Relaxed structures: P-3m1 ZrS2(0001) on P63/mmc BN(0001)

3 cells of ZrS2(0001) on 7 of BN(0001), with [1-100] along [5-4-10]; the film is strained by +3.9% and +3.9% in the plane and −2.1% along its normal. The learned potential PET-MAD placed the film on the substrate, for up to three pairs of terminations. DFT then relaxed up to 6 Å on each side of the interface, with the rest of the substrate held and the rest of the film rigid, and the same atoms of each slab alone.

The interface (42 B, 42 N, 24 S and 12 Zr atoms), relaxed in r2SCAN+rVV10:
120
Lattice="-1.2511 6.5011 0 -5.0046 -4.3341 0 0 0 53.76" pbc="T T F"
B -4.988 -2.889 7.001
N -4.988 -1.444 7
N -2.486 -1.444 7
B -3.737 -0.722 7.001
B -1.234 -0.722 7.001
N -3.737 0.723 7
N -1.235 0.723 7
B -4.988 1.445 7.001
B -2.486 1.445 7.001
N -4.988 2.89 7
N -2.486 2.89 7
B -3.737 3.612 7.001
B -1.234 3.612 7.001
N -1.235 5.057 7
N -5.014 -2.898 10.324
B -5.014 -1.454 10.324
B -2.512 -1.454 10.324
N -3.763 -0.732 10.324
N -1.261 -0.731 10.324
B -3.763 0.713 10.324
B -1.261 0.713 10.324
N -5.014 1.436 10.324
N -2.512 1.436 10.324
B -5.014 2.88 10.324
B -2.512 2.88 10.324
N -3.763 3.603 10.324
N -1.261 3.603 10.324
B -1.261 5.047 10.324
B -5.005 -2.889 13.692
N -5.005 -1.445 13.692
N -2.502 -1.445 13.692
B -3.753 -0.722 13.692
B -1.251 -0.722 13.692
N -3.753 0.722 13.692
N -1.251 0.722 13.692
B -5.005 1.445 13.692
B -2.502 1.445 13.692
N -5.005 2.889 13.692
N -2.502 2.889 13.692
B -3.753 3.612 13.692
B -1.251 3.612 13.692
N -1.251 5.056 13.692
N -5.005 -2.889 16.928
B -5.005 -1.445 16.928
B -2.502 -1.445 16.928
N -3.753 -0.722 16.928
N -1.251 -0.722 16.928
B -3.753 0.722 16.928
B -1.251 0.722 16.928
N -5.005 1.445 16.928
N -2.502 1.445 16.928
B -5.005 2.889 16.928
B -2.502 2.889 16.928
N -3.753 3.612 16.928
N -1.251 3.612 16.928
B -1.251 5.056 16.928
B -4.993 -2.885 20.265
N -4.993 -1.44 20.265
N -2.491 -1.44 20.266
B -3.742 -0.718 20.264
B -1.24 -0.718 20.265
N -3.742 0.727 20.265
N -1.24 0.727 20.265
B -4.993 1.449 20.265
B -2.491 1.449 20.264
N -4.993 2.894 20.265
N -2.49 2.894 20.266
B -3.742 3.616 20.265
B -1.239 3.616 20.265
N -1.24 5.061 20.266
N -5 -2.885 23.546
B -5.001 -1.44 23.571
B -2.499 -1.44 23.577
N -3.75 -0.718 23.583
N -1.248 -0.717 23.578
B -3.75 0.727 23.578
B -1.247 0.727 23.568
N -5.001 1.45 23.563
N -2.498 1.449 23.585
B -5.001 2.894 23.553
B -2.499 2.894 23.581
N -3.75 3.616 23.568
N -1.247 3.617 23.59
B -1.248 5.062 23.576
S -4.262 0.818 26.88
S -0.511 1.534 26.88
S -3.017 4.43 26.88
Zr -0.929 3.705 28.238
Zr -2.18 0.093 28.253
Zr -4.682 2.982 28.256
S -3.851 -1.35 29.621
S -2.595 2.263 29.621
S -1.345 5.869 29.621
S -4.266 0.816 32.608
S -0.513 1.538 32.608
S -3.015 4.428 32.608
Zr -2.182 0.093 33.986
Zr -4.684 2.983 33.986
Zr -0.931 3.705 33.986
S -3.851 -1.35 35.363
S -2.599 2.261 35.363
S -1.348 5.873 35.363
S -4.266 0.816 38.341
S -0.513 1.538 38.341
S -3.015 4.428 38.341
Zr -2.182 0.093 39.719
Zr -4.684 2.983 39.719
Zr -0.931 3.705 39.719
S -3.851 -1.35 41.096
S -2.599 2.261 41.096
S -1.348 5.873 41.096
S -4.261 0.815 44.045
S -0.507 1.538 44.045
S -3.01 4.427 44.045
Zr -2.168 0.092 45.419
Zr -4.671 2.982 45.419
Zr -0.917 3.704 45.419
S -3.847 -1.356 46.789
S -2.595 2.255 46.789
S -1.344 5.867 46.789

The strained slab of P-3m1 ZrS2(0001) alone (24 S and 12 Zr atoms), relaxed in r2SCAN+rVV10:
36
Lattice="-1.2511 6.5011 0 -5.0046 -4.3341 0 0 0 33.6" pbc="T T F"
S -4.264 0.808 6.868
S -0.51 1.53 6.868
S -3.012 4.42 6.868
Zr -2.179 0.082 8.241
Zr -4.681 2.971 8.241
Zr -0.928 3.694 8.241
S -3.847 -1.358 9.613
S -2.596 2.254 9.613
S -1.345 5.866 9.613
S -4.267 0.815 12.55
S -0.514 1.538 12.55
S -3.016 4.427 12.55
Zr -2.183 0.093 13.928
Zr -4.685 2.982 13.928
Zr -0.932 3.704 13.928
S -3.852 -1.351 15.306
S -2.6 2.26 15.306
S -1.349 5.872 15.306
S -4.267 0.815 18.284
S -0.514 1.538 18.284
S -3.016 4.427 18.284
Zr -2.183 0.093 19.662
Zr -4.685 2.982 19.662
Zr -0.932 3.704 19.662
S -3.852 -1.351 21.039
S -2.6 2.26 21.039
S -1.349 5.872 21.039
S -4.262 0.814 23.987
S -0.508 1.537 23.987
S -3.011 4.426 23.987
Zr -2.17 0.092 25.361
Zr -4.672 2.981 25.361
Zr -0.918 3.703 25.361
S -3.848 -1.357 26.732
S -2.596 2.254 26.732
S -1.345 5.866 26.732
